Relaxed structures from a DFT study of an adlayer of atomic C on Ru(10-15)

They can include metastable forms and reference structures, such as a clean host or a free molecule. Learned potentials proposed many of the starting structures, and made any amorphous part.

A slab (C12Ru80), relaxed in rev-vdW-DF2 with the first 40 atoms held:
92
Lattice="12.5651 0 0 -1.1695 10.7792 0 0 0 22.5" pbc="T T F"
Ru 6.883 0.747 6
Ru 6.591 3.442 6
Ru 6.299 6.136 6
Ru 6.006 8.831 6
Ru 0.308 0.034 6.134
Ru 0.016 2.728 6.134
Ru -0.276 5.423 6.134
Ru -0.569 8.118 6.134
Ru 4.544 1.856 6.804
Ru 4.252 4.551 6.804
Ru 3.96 7.246 6.804
Ru 3.667 9.941 6.804
Ru 10.535 1.143 6.937
Ru 10.242 3.838 6.937
Ru 9.95 6.533 6.937
Ru 9.657 9.227 6.937
Ru 2.498 0.271 7.607
Ru 2.205 2.966 7.607
Ru 1.913 5.661 7.607
Ru 1.621 8.355 7.607
Ru 8.196 2.252 7.741
Ru 7.903 4.947 7.741
Ru 7.611 7.642 7.741
Ru 7.318 10.337 7.741
Ru 0.159 1.381 8.411
Ru -0.134 4.075 8.411
Ru -0.426 6.77 8.411
Ru -0.718 9.465 8.411
Ru 6.149 0.667 8.544
Ru 5.857 3.362 8.544
Ru 5.564 6.057 8.544
Ru 5.272 8.752 8.544
Ru 10.385 2.49 9.214
Ru 10.092 5.185 9.214
Ru 9.8 7.88 9.214
Ru 9.508 10.574 9.214
Ru 3.81 1.777 9.348
Ru 3.518 4.471 9.348
Ru 3.225 7.166 9.348
Ru 2.933 9.861 9.348
Ru 8.316 0.905 9.99
Ru 8.024 3.601 9.984
Ru 7.741 6.296 9.98
Ru 7.454 8.98 9.986
Ru 1.757 0.192 10.116
Ru 1.187 5.577 10.128
Ru 1.446 2.894 10.164
Ru 0.879 8.283 10.153
Ru 5.985 2.025 10.844
Ru 5.091 10.096 10.823
Ru 11.96 1.304 10.898
Ru 11.683 3.987 10.89
Ru 5.697 4.702 10.857
Ru 11.35 6.664 10.91
Ru 5.404 7.397 10.851
Ru 11.116 9.391 10.895
Ru 3.951 0.396 11.589
Ru 3.052 8.53 11.598
Ru 9.659 2.441 11.71
Ru 3.639 3.135 11.663
Ru 9.338 5.156 11.724
Ru 3.41 5.825 11.672
Ru 9.094 7.715 11.721
Ru 8.794 10.477 11.731
C 0.177 0.021 12.509
C -0.336 5.429 12.469
Ru 0.637 9.605 12.476
Ru 7.603 0.787 12.599
Ru 1.578 1.555 12.616
Ru 1.297 4.175 12.635
Ru 7.014 6.239 12.585
Ru 0.995 7.024 12.617
Ru 6.724 8.935 12.595
Ru 7.338 3.506 12.724
C 9.47 1.032 13.19
C 9.19 3.86 13.249
C 3.183 4.451 13.159
C 2.802 7.335 13.216
C 8.609 8.973 13.205
C 3.396 1.356 13.254
Ru 4.526 10.03 13.282
Ru 11.167 3.977 13.449
Ru 11.44 1.249 13.47
Ru 5.292 1.813 13.459
C 0.19 2.76 13.549
Ru 10.972 6.641 13.469
Ru 4.717 7.447 13.476
Ru 10.552 9.322 13.472
C -0.393 8.175 13.572
Ru 5.089 4.654 13.669
C 5.997 6.274 14.246
C 6.2 3.229 14.322

A slab (C12Ru80), relaxed in rev-vdW-DF2 with the first 40 atoms held:
92
Lattice="12.5651 0 0 -1.1695 10.7792 0 0 0 22.5" pbc="T T F"
Ru 6.883 0.747 6
Ru 6.591 3.442 6
Ru 6.299 6.136 6
Ru 6.006 8.831 6
Ru 0.308 0.034 6.134
Ru 0.016 2.728 6.134
Ru -0.276 5.423 6.134
Ru -0.569 8.118 6.134
Ru 4.544 1.856 6.804
Ru 4.252 4.551 6.804
Ru 3.96 7.246 6.804
Ru 3.667 9.941 6.804
Ru 10.535 1.143 6.937
Ru 10.242 3.838 6.937
Ru 9.95 6.533 6.937
Ru 9.657 9.227 6.937
Ru 2.498 0.271 7.607
Ru 2.205 2.966 7.607
Ru 1.913 5.661 7.607
Ru 1.621 8.355 7.607
Ru 8.196 2.252 7.741
Ru 7.903 4.947 7.741
Ru 7.611 7.642 7.741
Ru 7.318 10.337 7.741
Ru 0.159 1.381 8.411
Ru -0.134 4.075 8.411
Ru -0.426 6.77 8.411
Ru -0.718 9.465 8.411
Ru 6.149 0.667 8.544
Ru 5.857 3.362 8.544
Ru 5.564 6.057 8.544
Ru 5.272 8.752 8.544
Ru 10.385 2.49 9.214
Ru 10.092 5.185 9.214
Ru 9.8 7.88 9.214
Ru 9.508 10.574 9.214
Ru 3.81 1.777 9.348
Ru 3.518 4.471 9.348
Ru 3.225 7.166 9.348
Ru 2.933 9.861 9.348
Ru 8.318 0.899 9.999
Ru 8.025 3.599 9.99
Ru 7.74 6.285 9.984
Ru 7.44 8.982 10.002
Ru 1.468 2.887 10.114
Ru 0.886 8.272 10.111
Ru 1.735 0.172 10.151
Ru 1.176 5.562 10.155
Ru 5.998 2.018 10.82
Ru 5.413 7.407 10.825
Ru 5.065 10.086 10.829
Ru 11.96 1.286 10.89
Ru 11.71 3.996 10.897
Ru 5.693 4.695 10.861
Ru 11.348 6.678 10.903
Ru 11.105 9.4 10.889
Ru 3.891 0.401 11.597
Ru 3.661 3.143 11.61
Ru 3.326 5.799 11.622
Ru 3.036 8.535 11.604
Ru 9.663 2.431 11.744
Ru 9.368 5.184 11.728
Ru 9.078 7.74 11.725
Ru 8.815 10.472 11.709
C -0.081 2.704 12.479
Ru 1.25 4.236 12.478
C -0.674 8.078 12.454
Ru 0.657 9.629 12.46
Ru 1.578 1.448 12.596
Ru 7.026 6.235 12.586
Ru 1.007 6.841 12.593
Ru 7.66 0.847 12.652
Ru 7.381 3.525 12.716
Ru 6.804 8.873 12.663
C 9.545 1.043 13.216
C 3.33 1.89 13.205
C 9.23 3.876 13.256
C 2.734 7.267 13.252
C 8.676 8.963 13.255
Ru 4.357 10.028 13.349
Ru 5.238 1.903 13.405
Ru 4.638 7.36 13.404
C 0.503 0.007 13.535
Ru 11.483 1.233 13.468
Ru 11.191 3.927 13.473
Ru 5.118 4.653 13.465
Ru 10.975 6.623 13.475
Ru 10.603 9.27 13.476
C -0.066 5.399 13.58
C 6.121 10.191 13.91
C 5.936 6.258 14.216
C 6.193 3.271 14.281

A slab (C16Ru80), relaxed in rev-vdW-DF2 with the first 40 atoms held:
96
Lattice="12.5651 0 0 -1.1695 10.7792 0 0 0 22.5" pbc="T T F"
Ru 6.883 0.747 6
Ru 6.591 3.442 6
Ru 6.299 6.136 6
Ru 6.006 8.831 6
Ru 0.308 0.034 6.134
Ru 0.016 2.728 6.134
Ru -0.276 5.423 6.134
Ru -0.569 8.118 6.134
Ru 4.544 1.856 6.804
Ru 4.252 4.551 6.804
Ru 3.96 7.246 6.804
Ru 3.667 9.941 6.804
Ru 10.535 1.143 6.937
Ru 10.242 3.838 6.937
Ru 9.95 6.533 6.937
Ru 9.657 9.227 6.937
Ru 2.498 0.271 7.607
Ru 2.205 2.966 7.607
Ru 1.913 5.661 7.607
Ru 1.621 8.355 7.607
Ru 8.196 2.252 7.741
Ru 7.903 4.947 7.741
Ru 7.611 7.642 7.741
Ru 7.318 10.337 7.741
Ru 0.159 1.381 8.411
Ru -0.134 4.075 8.411
Ru -0.426 6.77 8.411
Ru -0.718 9.465 8.411
Ru 6.149 0.667 8.544
Ru 5.857 3.362 8.544
Ru 5.564 6.057 8.544
Ru 5.272 8.752 8.544
Ru 10.385 2.49 9.214
Ru 10.092 5.185 9.214
Ru 9.8 7.88 9.214
Ru 9.508 10.574 9.214
Ru 3.81 1.777 9.348
Ru 3.518 4.471 9.348
Ru 3.225 7.166 9.348
Ru 2.933 9.861 9.348
Ru 1.728 0.204 9.987
Ru 8.336 0.891 10.002
Ru 8.014 3.584 9.971
Ru 7.728 6.297 9.977
Ru 7.441 8.991 9.986
Ru 1.473 2.906 10.098
Ru 1.183 5.59 10.128
Ru 0.862 8.255 10.137
Ru 5.958 1.989 10.845
Ru 5.695 4.709 10.839
Ru 5.397 7.412 10.847
Ru 11.681 3.988 10.923
Ru 11.389 6.683 10.906
Ru 5.068 10.098 10.85
Ru 12.099 1.336 11.04
Ru 11.152 9.394 11
Ru 3.786 0.395 11.713
Ru 9.648 2.396 11.729
Ru 3.703 3.134 11.672
Ru 9.311 5.104 11.722
Ru 3.447 5.811 11.686
Ru 9.077 7.807 11.727
Ru 3.059 8.509 11.685
C 1.144 0.011 11.779
Ru 8.805 10.479 11.752
Ru 1.268 4.21 12.544
C -0.392 5.41 12.544
Ru 7.594 0.814 12.565
C -0.125 2.689 12.683
Ru 7.288 3.48 12.705
Ru 7.002 6.218 12.725
Ru 0.931 6.956 12.668
Ru 6.749 8.934 12.708
Ru 1.457 1.492 13.067
C 2.827 7.1 13.14
Ru 0.663 9.58 13.139
C 9.394 1.018 13.235
C 3.406 1.765 13.189
C 9.138 3.717 13.235
C 3.107 4.424 13.167
C 8.865 6.407 13.225
C 8.631 9.1 13.24
C 2.577 9.856 13.288
Ru 5.324 1.849 13.49
Ru 11.051 3.937 13.465
Ru 10.808 6.584 13.494
Ru 4.471 10.097 13.479
Ru 11.319 1.254 13.63
Ru 5 4.565 13.747
Ru 4.711 7.383 13.708
C -0.468 8.021 13.663
Ru 10.546 9.304 13.677
C 0.307 0.099 14.002
C 5.946 6.094 14.342
C 6.265 3.224 14.361
C 5.682 8.954 14.354

A slab (C16Ru80), relaxed in rev-vdW-DF2 with the first 40 atoms held:
96
Lattice="12.5651 0 0 -1.1695 10.7792 0 0 0 22.5" pbc="T T F"
Ru 6.883 0.747 6
Ru 6.591 3.442 6
Ru 6.299 6.136 6
Ru 6.006 8.831 6
Ru 0.308 0.034 6.134
Ru 0.016 2.728 6.134
Ru -0.276 5.423 6.134
Ru -0.569 8.118 6.134
Ru 4.544 1.856 6.804
Ru 4.252 4.551 6.804
Ru 3.96 7.246 6.804
Ru 3.667 9.941 6.804
Ru 10.535 1.143 6.937
Ru 10.242 3.838 6.937
Ru 9.95 6.533 6.937
Ru 9.657 9.227 6.937
Ru 2.498 0.271 7.607
Ru 2.205 2.966 7.607
Ru 1.913 5.661 7.607
Ru 1.621 8.355 7.607
Ru 8.196 2.252 7.741
Ru 7.903 4.947 7.741
Ru 7.611 7.642 7.741
Ru 7.318 10.337 7.741
Ru 0.159 1.381 8.411
Ru -0.134 4.075 8.411
Ru -0.426 6.77 8.411
Ru -0.718 9.465 8.411
Ru 6.149 0.667 8.544
Ru 5.857 3.362 8.544
Ru 5.564 6.057 8.544
Ru 5.272 8.752 8.544
Ru 10.385 2.49 9.214
Ru 10.092 5.185 9.214
Ru 9.8 7.88 9.214
Ru 9.508 10.574 9.214
Ru 3.81 1.777 9.348
Ru 3.518 4.471 9.348
Ru 3.225 7.166 9.348
Ru 2.933 9.861 9.348
Ru 1.706 0.183 9.956
Ru 8.338 0.897 9.998
Ru 8.01 3.59 9.982
Ru 7.726 6.291 9.982
Ru 7.436 8.994 9.982
Ru 1.468 2.908 10.085
Ru 0.886 8.254 10.09
Ru 1.16 5.579 10.169
Ru 5.962 1.996 10.848
Ru 5.395 7.398 10.849
Ru 11.668 3.988 10.89
Ru 5.685 4.709 10.851
Ru 11.37 6.692 10.893
Ru 5.067 10.112 10.851
Ru 12.101 1.322 11.023
Ru 11.216 9.387 11.019
Ru 9.666 2.419 11.739
Ru 3.689 3.117 11.681
Ru 9.35 5.107 11.71
Ru 3.375 5.817 11.708
Ru 9.053 7.799 11.742
Ru 3.102 8.523 11.678
Ru 8.813 10.492 11.733
C 1.566 0.184 11.828
Ru 3.748 0.405 11.771
Ru 7.611 0.822 12.563
C -0.107 2.678 12.609
Ru 1.242 4.255 12.634
Ru 0.958 6.884 12.631
C -0.695 8.13 12.603
Ru 7.34 3.496 12.713
Ru 7.029 6.212 12.733
Ru 6.725 8.945 12.694
Ru 0.62 9.587 13.13
C 9.414 1.024 13.226
Ru 1.488 1.546 13.157
C 9.209 3.737 13.242
C 3.111 4.405 13.174
C 8.901 6.412 13.241
C 2.814 7.144 13.174
C 8.58 9.109 13.238
C 3.444 1.811 13.274
C 2.58 9.749 13.275
Ru 5.358 1.872 13.491
Ru 11.145 3.937 13.486
Ru 10.847 6.623 13.482
Ru 4.456 10.106 13.506
Ru 11.348 1.243 13.604
C -0.111 5.44 13.563
Ru 10.497 9.303 13.602
Ru 5.016 4.56 13.715
Ru 4.71 7.4 13.706
C 0.314 0.036 13.997
C 5.938 6.097 14.328
C 6.317 3.247 14.354
C 5.689 8.962 14.352

A slab (C16Ru80), relaxed in rev-vdW-DF2 with the first 40 atoms held:
96
Lattice="12.5651 0 0 -1.1695 10.7792 0 0 0 22.5" pbc="T T F"
Ru 6.883 0.747 6
Ru 6.591 3.442 6
Ru 6.299 6.136 6
Ru 6.006 8.831 6
Ru 0.308 0.034 6.134
Ru 0.016 2.728 6.134
Ru -0.276 5.423 6.134
Ru -0.569 8.118 6.134
Ru 4.544 1.856 6.804
Ru 4.252 4.551 6.804
Ru 3.96 7.246 6.804
Ru 3.667 9.941 6.804
Ru 10.535 1.143 6.937
Ru 10.242 3.838 6.937
Ru 9.95 6.533 6.937
Ru 9.657 9.227 6.937
Ru 2.498 0.271 7.607
Ru 2.205 2.966 7.607
Ru 1.913 5.661 7.607
Ru 1.621 8.355 7.607
Ru 8.196 2.252 7.741
Ru 7.903 4.947 7.741
Ru 7.611 7.642 7.741
Ru 7.318 10.337 7.741
Ru 0.159 1.381 8.411
Ru -0.134 4.075 8.411
Ru -0.426 6.77 8.411
Ru -0.718 9.465 8.411
Ru 6.149 0.667 8.544
Ru 5.857 3.362 8.544
Ru 5.564 6.057 8.544
Ru 5.272 8.752 8.544
Ru 10.385 2.49 9.214
Ru 10.092 5.185 9.214
Ru 9.8 7.88 9.214
Ru 9.508 10.574 9.214
Ru 3.81 1.777 9.348
Ru 3.518 4.471 9.348
Ru 3.225 7.166 9.348
Ru 2.933 9.861 9.348
Ru 1.748 0.209 9.995
Ru 8.333 0.894 10.002
Ru 8.013 3.59 9.973
Ru 7.727 6.294 9.98
Ru 7.441 8.991 9.983
Ru 1.474 2.912 10.09
Ru 0.865 8.252 10.142
Ru 1.149 5.586 10.166
Ru 5.962 1.994 10.849
Ru 5.688 4.715 10.85
Ru 11.674 3.975 10.894
Ru 11.358 6.691 10.885
Ru 5.391 7.401 10.855
Ru 5.07 10.101 10.853
Ru 12.088 1.323 11.021
Ru 11.143 9.398 10.991
Ru 3.84 0.411 11.697
Ru 9.652 2.413 11.735
Ru 3.701 3.125 11.671
Ru 9.343 5.107 11.707
Ru 3.386 5.807 11.697
Ru 9.086 7.8 11.734
Ru 3.076 8.518 11.671
Ru 8.799 10.482 11.747
C 1.081 0.021 11.756
Ru 7.592 0.817 12.579
C -0.129 2.696 12.571
Ru 1.242 4.255 12.633
Ru 7.314 3.491 12.71
Ru 7.023 6.215 12.725
Ru 0.942 6.915 12.692
Ru 6.745 8.933 12.708
Ru 1.458 1.505 13.032
Ru 0.66 9.594 13.09
C 9.393 1.022 13.229
C 3.407 1.754 13.189
C 9.179 3.732 13.229
C 3.111 4.392 13.17
C 8.897 6.405 13.219
C 2.821 7.135 13.165
C 8.619 9.103 13.238
C 2.578 9.857 13.25
Ru 5.327 1.862 13.495
Ru 11.117 3.923 13.485
C -0.125 5.383 13.507
Ru 10.844 6.589 13.524
C -0.5 8.082 13.537
Ru 4.471 10.097 13.491
Ru 11.327 1.264 13.61
Ru 5.007 4.565 13.723
Ru 4.715 7.388 13.678
Ru 10.535 9.321 13.66
C 0.316 0.123 13.979
C 5.949 6.096 14.327
C 6.289 3.237 14.353
C 5.689 8.949 14.356

A slab (C16Ru80), relaxed in rev-vdW-DF2 with the first 40 atoms held:
96
Lattice="12.5651 0 0 -1.1695 10.7792 0 0 0 22.5" pbc="T T F"
Ru 6.883 0.747 6
Ru 6.591 3.442 6
Ru 6.299 6.136 6
Ru 6.006 8.831 6
Ru 0.308 0.034 6.134
Ru 0.016 2.728 6.134
Ru -0.276 5.423 6.134
Ru -0.569 8.118 6.134
Ru 4.544 1.856 6.804
Ru 4.252 4.551 6.804
Ru 3.96 7.246 6.804
Ru 3.667 9.941 6.804
Ru 10.535 1.143 6.937
Ru 10.242 3.838 6.937
Ru 9.95 6.533 6.937
Ru 9.657 9.227 6.937
Ru 2.498 0.271 7.607
Ru 2.205 2.966 7.607
Ru 1.913 5.661 7.607
Ru 1.621 8.355 7.607
Ru 8.196 2.252 7.741
Ru 7.903 4.947 7.741
Ru 7.611 7.642 7.741
Ru 7.318 10.337 7.741
Ru 0.159 1.381 8.411
Ru -0.134 4.075 8.411
Ru -0.426 6.77 8.411
Ru -0.718 9.465 8.411
Ru 6.149 0.667 8.544
Ru 5.857 3.362 8.544
Ru 5.564 6.057 8.544
Ru 5.272 8.752 8.544
Ru 10.385 2.49 9.214
Ru 10.092 5.185 9.214
Ru 9.8 7.88 9.214
Ru 9.508 10.574 9.214
Ru 3.81 1.777 9.348
Ru 3.518 4.471 9.348
Ru 3.225 7.166 9.348
Ru 2.933 9.861 9.348
Ru 1.758 0.19 10.019
Ru 8.336 0.898 10.007
Ru 8.015 3.589 9.971
Ru 7.728 6.298 9.972
Ru 7.444 8.991 9.985
Ru 1.454 2.899 10.135
Ru 1.179 5.583 10.122
Ru 0.87 8.258 10.143
Ru 5.396 7.409 10.849
Ru 5.961 2 10.853
Ru 11.687 3.984 10.902
Ru 5.692 4.703 10.851
Ru 11.389 6.697 10.901
Ru 5.086 10.103 10.853
Ru 12.014 1.322 10.976
Ru 11.137 9.369 10.975
C 0.952 0.106 11.744
Ru 3.866 0.419 11.681
Ru 9.679 2.41 11.722
Ru 3.665 3.13 11.68
Ru 9.326 5.101 11.723
Ru 3.435 5.827 11.681
Ru 9.073 7.81 11.729
Ru 3.079 8.508 11.68
Ru 8.813 10.488 11.757
C -0.384 5.409 12.458
Ru 7.617 0.826 12.576
Ru 7.311 3.486 12.719
Ru 1.245 4.175 12.657
Ru 7.019 6.222 12.721
Ru 0.95 6.955 12.653
Ru 6.736 8.94 12.718
Ru 1.488 1.526 13.028
Ru 0.625 9.594 12.996
C 9.444 1.029 13.223
C 3.428 1.702 13.213
C 9.174 3.725 13.232
C 3.112 4.444 13.158
C 8.883 6.414 13.223
C 2.826 7.103 13.162
C 8.612 9.103 13.244
C 2.55 9.854 13.218
Ru 5.339 1.859 13.484
Ru 11.111 3.964 13.477
Ru 10.831 6.591 13.477
Ru 4.455 10.105 13.476
C 0.108 2.834 13.638
C -0.443 8.027 13.636
Ru 11.377 1.262 13.654
Ru 5.011 4.58 13.712
Ru 4.709 7.382 13.716
Ru 10.534 9.29 13.652
C 0.332 0.04 13.915
C 5.962 6.1 14.332
C 6.268 3.242 14.364
C 5.66 8.959 14.36

A slab (C17Ru80), relaxed in rev-vdW-DF2 with the first 40 atoms held:
97
Lattice="12.5651 0 0 -1.1695 10.7792 0 0 0 22.5" pbc="T T F"
Ru 6.883 0.747 6
Ru 6.591 3.442 6
Ru 6.299 6.136 6
Ru 6.006 8.831 6
Ru 0.308 0.034 6.134
Ru 0.016 2.728 6.134
Ru -0.276 5.423 6.134
Ru -0.569 8.118 6.134
Ru 4.544 1.856 6.804
Ru 4.252 4.551 6.804
Ru 3.96 7.246 6.804
Ru 3.667 9.941 6.804
Ru 10.535 1.143 6.937
Ru 10.242 3.838 6.937
Ru 9.95 6.533 6.937
Ru 9.657 9.227 6.937
Ru 2.498 0.271 7.607
Ru 2.205 2.966 7.607
Ru 1.913 5.661 7.607
Ru 1.621 8.355 7.607
Ru 8.196 2.252 7.741
Ru 7.903 4.947 7.741
Ru 7.611 7.642 7.741
Ru 7.318 10.337 7.741
Ru 0.159 1.381 8.411
Ru -0.134 4.075 8.411
Ru -0.426 6.77 8.411
Ru -0.718 9.465 8.411
Ru 6.149 0.667 8.544
Ru 5.857 3.362 8.544
Ru 5.564 6.057 8.544
Ru 5.272 8.752 8.544
Ru 10.385 2.49 9.214
Ru 10.092 5.185 9.214
Ru 9.8 7.88 9.214
Ru 9.508 10.574 9.214
Ru 3.81 1.777 9.348
Ru 3.518 4.471 9.348
Ru 3.225 7.166 9.348
Ru 2.933 9.861 9.348
Ru 1.709 0.184 9.962
Ru 8.325 0.897 9.98
Ru 8.018 3.592 9.978
Ru 7.728 6.292 9.976
Ru 7.442 8.995 9.975
Ru 1.467 2.899 10.091
Ru 0.887 8.263 10.092
Ru 1.155 5.578 10.157
Ru 5.69 4.705 10.843
Ru 5.397 7.402 10.839
Ru 5.974 1.999 10.853
Ru 11.652 3.986 10.881
Ru 11.361 6.69 10.881
Ru 5.09 10.112 10.851
Ru 12.065 1.323 10.989
Ru 11.19 9.379 10.986
Ru 9.649 2.404 11.735
Ru 3.693 3.112 11.702
Ru 9.358 5.106 11.706
Ru 3.376 5.817 11.683
Ru 9.062 7.801 11.734
Ru 3.107 8.534 11.707
Ru 8.79 10.498 11.728
C 1.809 0.2 11.827
Ru 3.919 0.423 11.852
C -0.102 2.676 12.579
Ru 1.224 4.26 12.597
Ru 0.939 6.877 12.598
C -0.698 8.14 12.573
Ru 7.608 0.821 12.719
Ru 7.344 3.533 12.716
Ru 7.049 6.215 12.719
Ru 6.737 8.908 12.7
Ru 1.507 1.552 13.113
Ru 0.632 9.584 13.106
C 9.471 1.023 13.228
C 9.222 3.732 13.23
C 3.043 4.413 13.182
C 8.923 6.415 13.238
C 2.748 7.122 13.18
C 8.6 9.117 13.217
C 3.43 1.873 13.305
C 2.577 9.685 13.307
Ru 11.152 3.935 13.477
Ru 10.854 6.632 13.477
Ru 11.384 1.247 13.59
C -0.117 5.441 13.554
Ru 10.512 9.306 13.59
Ru 5.324 1.97 13.721
Ru 4.942 4.619 13.674
Ru 4.646 7.32 13.673
Ru 4.441 9.997 13.75
C 0.341 0.035 13.953
C 6.355 3.471 14.323
C 6.005 6.104 14.284
C 5.768 8.749 14.32
C 6.62 0.721 14.364

A slab (C17Ru80), relaxed in rev-vdW-DF2 with the first 40 atoms held:
97
Lattice="12.5651 0 0 -1.1695 10.7792 0 0 0 22.5" pbc="T T F"
Ru 6.883 0.747 6
Ru 6.591 3.442 6
Ru 6.299 6.136 6
Ru 6.006 8.831 6
Ru 0.308 0.034 6.134
Ru 0.016 2.728 6.134
Ru -0.276 5.423 6.134
Ru -0.569 8.118 6.134
Ru 4.544 1.856 6.804
Ru 4.252 4.551 6.804
Ru 3.96 7.246 6.804
Ru 3.667 9.941 6.804
Ru 10.535 1.143 6.937
Ru 10.242 3.838 6.937
Ru 9.95 6.533 6.937
Ru 9.657 9.227 6.937
Ru 2.498 0.271 7.607
Ru 2.205 2.966 7.607
Ru 1.913 5.661 7.607
Ru 1.621 8.355 7.607
Ru 8.196 2.252 7.741
Ru 7.903 4.947 7.741
Ru 7.611 7.642 7.741
Ru 7.318 10.337 7.741
Ru 0.159 1.381 8.411
Ru -0.134 4.075 8.411
Ru -0.426 6.77 8.411
Ru -0.718 9.465 8.411
Ru 6.149 0.667 8.544
Ru 5.857 3.362 8.544
Ru 5.564 6.057 8.544
Ru 5.272 8.752 8.544
Ru 10.385 2.49 9.214
Ru 10.092 5.185 9.214
Ru 9.8 7.88 9.214
Ru 9.508 10.574 9.214
Ru 3.81 1.777 9.348
Ru 3.518 4.471 9.348
Ru 3.225 7.166 9.348
Ru 2.933 9.861 9.348
Ru 8.32 0.898 9.985
Ru 8.029 3.591 9.99
Ru 7.707 6.283 9.995
Ru 7.447 8.994 10.011
Ru 1.481 2.858 10.132
Ru 1.176 5.594 10.124
Ru 1.735 0.208 10.162
Ru 0.846 8.234 10.168
Ru 6.019 2.005 10.839
Ru 5.673 4.716 10.832
Ru 5.401 7.415 10.847
Ru 11.994 1.317 10.908
Ru 11.408 6.681 10.915
Ru 11.064 9.373 10.899
Ru 5.077 10.131 10.851
Ru 11.747 3.978 10.974
Ru 3.897 0.44 11.644
Ru 3.718 3.119 11.584
Ru 3.397 5.805 11.556
Ru 2.994 8.518 11.575
C 1.295 9.695 11.589
Ru 9.637 2.394 11.748
Ru 9.326 5.121 11.735
Ru 9.051 7.788 11.741
Ru 8.8 10.481 11.738
C -0.095 2.645 12.492
Ru 1.337 4.161 12.529
C -0.445 5.399 12.51
C 4.84 8.276 12.644
Ru 6.787 8.899 12.575
Ru 7.625 0.8 12.744
Ru 1.505 1.344 12.723
Ru 7.273 3.558 12.724
Ru 0.986 6.814 12.683
Ru 6.93 6.238 12.821
C 3.342 1.901 13.104
C 9.507 0.983 13.209
C 9.131 3.753 13.2
C 8.71 9.115 13.239
C 8.843 6.406 13.258
C 2.571 5.583 13.376
Ru 10.823 6.593 13.499
Ru 10.692 9.328 13.504
Ru 0.939 9.505 13.524
Ru 5.252 1.949 13.587
Ru 11.067 3.882 13.593
C -0.362 8.022 13.62
Ru 4.157 9.887 13.604
Ru 11.459 1.259 13.712
Ru 4.591 4.729 13.659
C 0.535 0.068 13.843
Ru 3.646 7.216 13.915
C 5.479 6.441 14.042
C 6.454 0.52 14.213
C 6.05 3.594 14.191
C 2.658 8.901 14.32
C 11.193 2.603 14.949

A slab (C17Ru80), relaxed in rev-vdW-DF2 with the first 40 atoms held:
97
Lattice="12.5651 0 0 -1.1695 10.7792 0 0 0 22.5" pbc="T T F"
Ru 6.883 0.747 6
Ru 6.591 3.442 6
Ru 6.299 6.136 6
Ru 6.006 8.831 6
Ru 0.308 0.034 6.134
Ru 0.016 2.728 6.134
Ru -0.276 5.423 6.134
Ru -0.569 8.118 6.134
Ru 4.544 1.856 6.804
Ru 4.252 4.551 6.804
Ru 3.96 7.246 6.804
Ru 3.667 9.941 6.804
Ru 10.535 1.143 6.937
Ru 10.242 3.838 6.937
Ru 9.95 6.533 6.937
Ru 9.657 9.227 6.937
Ru 2.498 0.271 7.607
Ru 2.205 2.966 7.607
Ru 1.913 5.661 7.607
Ru 1.621 8.355 7.607
Ru 8.196 2.252 7.741
Ru 7.903 4.947 7.741
Ru 7.611 7.642 7.741
Ru 7.318 10.337 7.741
Ru 0.159 1.381 8.411
Ru -0.134 4.075 8.411
Ru -0.426 6.77 8.411
Ru -0.718 9.465 8.411
Ru 6.149 0.667 8.544
Ru 5.857 3.362 8.544
Ru 5.564 6.057 8.544
Ru 5.272 8.752 8.544
Ru 10.385 2.49 9.214
Ru 10.092 5.185 9.214
Ru 9.8 7.88 9.214
Ru 9.508 10.574 9.214
Ru 3.81 1.777 9.348
Ru 3.518 4.471 9.348
Ru 3.225 7.166 9.348
Ru 2.933 9.861 9.348
Ru 8.317 0.909 9.98
Ru 8.026 3.596 9.988
Ru 7.71 6.301 10
Ru 7.442 8.996 9.997
Ru 1.756 0.243 10.141
Ru 1.172 5.587 10.136
Ru 0.902 8.207 10.117
Ru 1.475 2.882 10.163
Ru 5.988 2.005 10.843
Ru 5.39 7.428 10.845
Ru 5.077 10.133 10.845
Ru 11.969 1.345 10.911
Ru 11.696 3.993 10.946
Ru 5.688 4.714 10.858
Ru 11.025 9.354 10.941
Ru 11.403 6.662 10.981
C 0.387 9.534 11.447
Ru 3.377 5.778 11.543
Ru 3.956 0.436 11.627
Ru 3.692 3.095 11.618
Ru 3.073 8.53 11.573
Ru 9.641 2.41 11.742
Ru 9.325 5.119 11.714
Ru 9.054 7.814 11.748
Ru 8.78 10.514 11.714
C -0.088 2.752 12.471
Ru 1.32 4.329 12.526
Ru 1.076 6.977 12.524
Ru 1.536 1.539 12.646
Ru 6.76 8.924 12.589
Ru 7.632 0.808 12.71
Ru 7.264 3.524 12.712
C -0.337 5.569 12.706
C 4.847 8.156 12.711
Ru 6.979 6.259 12.789
C 3.44 1.702 13.138
C 9.497 1.005 13.225
C 9.124 3.762 13.186
C 8.661 9.189 13.227
Ru 0.992 9.779 13.228
C 8.842 6.396 13.267
C 2.936 5.124 13.418
Ru 5.319 1.84 13.62
Ru 11.08 3.959 13.562
Ru 4.942 4.708 13.551
Ru 10.751 6.673 13.571
C 2.242 8.36 13.631
Ru 10.62 9.397 13.593
Ru 4.077 9.783 13.57
C 0.527 0.113 13.696
Ru 11.439 1.319 13.666
Ru 3.662 7.001 13.906
C 6.487 0.282 14.14
C 5.573 6.49 14.077
C 6.099 3.416 14.317
C 11 8.013 14.782
C 11.186 2.666 14.903
